Relaxed point defects in NaInSi2P4 (I-4)

Each is one defect in a periodic cell, named by the atoms that it adds and removes. Nearby atoms may have rearranged, and its site needn't be the most stable one. Unless it was free, the lattice is the bulk crystal's, which may come from another functional.

Al in place of one Si atom (AlIn6Na6P24Si11, charge +1), loosely relaxed in r2SCAN:
48
Lattice="-8.7779 2.926 -5.0824 -2.926 8.7779 5.0824 2.926 8.7779 -5.0824" pbc="T T T"
In -5.622 8.968 -7.684
Si -2.844 11.743 -7.517
In -5.92 14.726 -7.402
P -6.778 6.556 -6.763
P -4.257 10.546 -6.201
P -7.275 12.827 -6.183
Na 2.885 8.781 -5.014
Si -5.818 11.614 -4.998
Na -2.827 8.748 -4.863
Na -8.702 14.679 -4.921
Si -5.95 5.766 -4.779
Na -3.187 14.458 -4.76
P -7.074 10.014 -4.025
P -6.939 16.357 -3.963
P -4.685 7.246 -3.78
P 1.174 7.246 -3.655
P -1.027 10.299 -3.745
P -7.125 4.378 -3.573
P -4.905 12.869 -3.406
In -8.932 11.539 -2.94
Si -5.881 8.73 -2.553
Al -5.823 14.854 -2.587
In -2.916 5.814 -2.476
Si 0.051 8.796 -2.453
In -2.802 11.672 -2.442
P -8.011 13.881 -1.698
P -1.43 1.803 -1.269
P -4.409 9.911 -1.292
P -10.214 10.065 -1.333
P -1.461 7.6 -1.227
P -1.377 13.493 -1.216
P -4.248 15.898 -1.21
P -4.352 4.151 -1.101
P -7.28 7.673 -1.132
Na 0.17 5.504 -0.631
Na -5.983 12.054 -0.605
Si -3.046 8.668 -0.09
Si -8.7 9.017 -0.063
Si -2.828 2.976 0.049
Si -2.853 14.673 0.001
P -1.875 10.192 1.009
P -1.627 4.457 1.244
P -4.143 7.274 1.238
P -7.494 10.477 1.179
P -4.1 13.182 1.181
Si -2.983 11.587 2.365
Si -2.882 5.891 2.52
In -5.843 8.868 2.491

Al in place of one Si atom (AlIn6Na6P24Si11, charge +3), loosely relaxed in r2SCAN:
48
Lattice="-8.7779 2.926 -5.0824 -2.926 8.7779 5.0824 2.926 8.7779 -5.0824" pbc="T T T"
Na -5.788 11.696 -9.961
In -5.638 8.848 -7.593
Si -2.872 11.698 -7.447
In -5.888 14.685 -7.265
P -6.732 6.552 -6.61
P -4.267 10.447 -6.16
P -7.332 12.819 -6.117
Na -2.615 8.411 -5.345
Si -5.882 11.519 -5.053
Si 0.06 11.673 -4.959
Na -3.1 14.514 -4.851
Si -5.852 5.79 -4.638
P -7.091 9.975 -3.976
P -7.065 16.259 -4.048
P -1.11 10.116 -3.815
P -4.555 7.313 -3.722
P -4.875 12.887 -3.671
P 1.236 7.276 -3.567
P -7.074 4.42 -3.457
In -8.928 11.565 -2.98
In -3.005 11.48 -2.72
Al -5.941 14.68 -2.725
Si -5.857 8.746 -2.511
Si 0.026 8.762 -2.383
In -2.989 5.864 -2.235
P -8.007 13.849 -1.587
P -2.058 13.951 -1.604
P -3.753 15.41 -1.584
P -10.226 10.1 -1.332
P -4.455 9.995 -1.23
P -1.37 1.752 -1.137
P -1.428 7.617 -1.086
P -7.276 7.686 -1.098
P -4.369 4.06 -1.02
Na -0.184 12.064 -0.561
Na 0.043 5.38 -0.391
Na -6.003 12.105 -0.418
Si -2.95 8.858 -0.087
Si -8.753 8.973 -0.053
Si -2.918 14.632 0.401
P -1.757 10.377 1.022
P -4.085 7.399 1.124
P -7.561 10.413 1.24
P -1.788 4.346 1.471
P -4.166 13.162 1.47
In -5.69 8.997 2.388
Si -2.911 6.044 2.475
Si -2.917 11.589 2.524

Al in place of one Si atom (AlIn6Na6P24Si11, charge +2, atomic moments summing to 0.5 μB), loosely relaxed in r2SCAN:
48
Lattice="-8.7779 2.926 -5.0824 -2.926 8.7779 5.0824 2.926 8.7779 -5.0824" pbc="T T T"
Na -5.846 11.724 -10.06
In -5.644 8.937 -7.665
Si -2.858 11.728 -7.481
In -5.877 14.694 -7.37
P -6.754 6.575 -6.685
P -4.286 10.516 -6.195
P -7.289 12.813 -6.192
Na -2.734 8.595 -5.168
Si -5.871 11.565 -5.017
Si -5.894 5.791 -4.722
Na -3.111 14.526 -4.645
P -7.094 9.987 -3.978
P -7.016 16.31 -3.997
P -4.628 7.297 -3.76
P -1.069 10.211 -3.809
P 1.19 7.282 -3.658
P -7.082 4.395 -3.549
P -4.912 12.878 -3.531
In -8.936 11.542 -2.917
In -2.908 11.569 -2.591
Al -5.918 14.769 -2.64
Si -5.859 8.742 -2.508
In -2.956 5.851 -2.368
Si 0.03 8.784 -2.438
P -8.016 13.866 -1.635
P -4.053 15.691 -1.453
P -1.651 13.665 -1.448
P -10.202 10.062 -1.293
P -1.407 1.807 -1.208
P -1.437 7.61 -1.168
P -4.42 9.956 -1.235
P -4.382 4.144 -1.055
P -7.258 7.649 -1.105
Na 0.112 5.456 -0.546
Na -5.979 12.083 -0.541
Na -0.024 11.892 -0.24
Si -2.968 8.772 -0.078
Si -8.7 8.973 -0.036
Si -2.858 2.964 0.076
Si -2.888 14.659 0.157
P -1.783 10.292 1.028
P -4.059 7.359 1.217
P -7.514 10.454 1.212
P -1.67 4.41 1.324
P -4.122 13.183 1.305
In -5.748 8.944 2.443
Si -2.945 11.599 2.437
Si -2.856 5.949 2.516
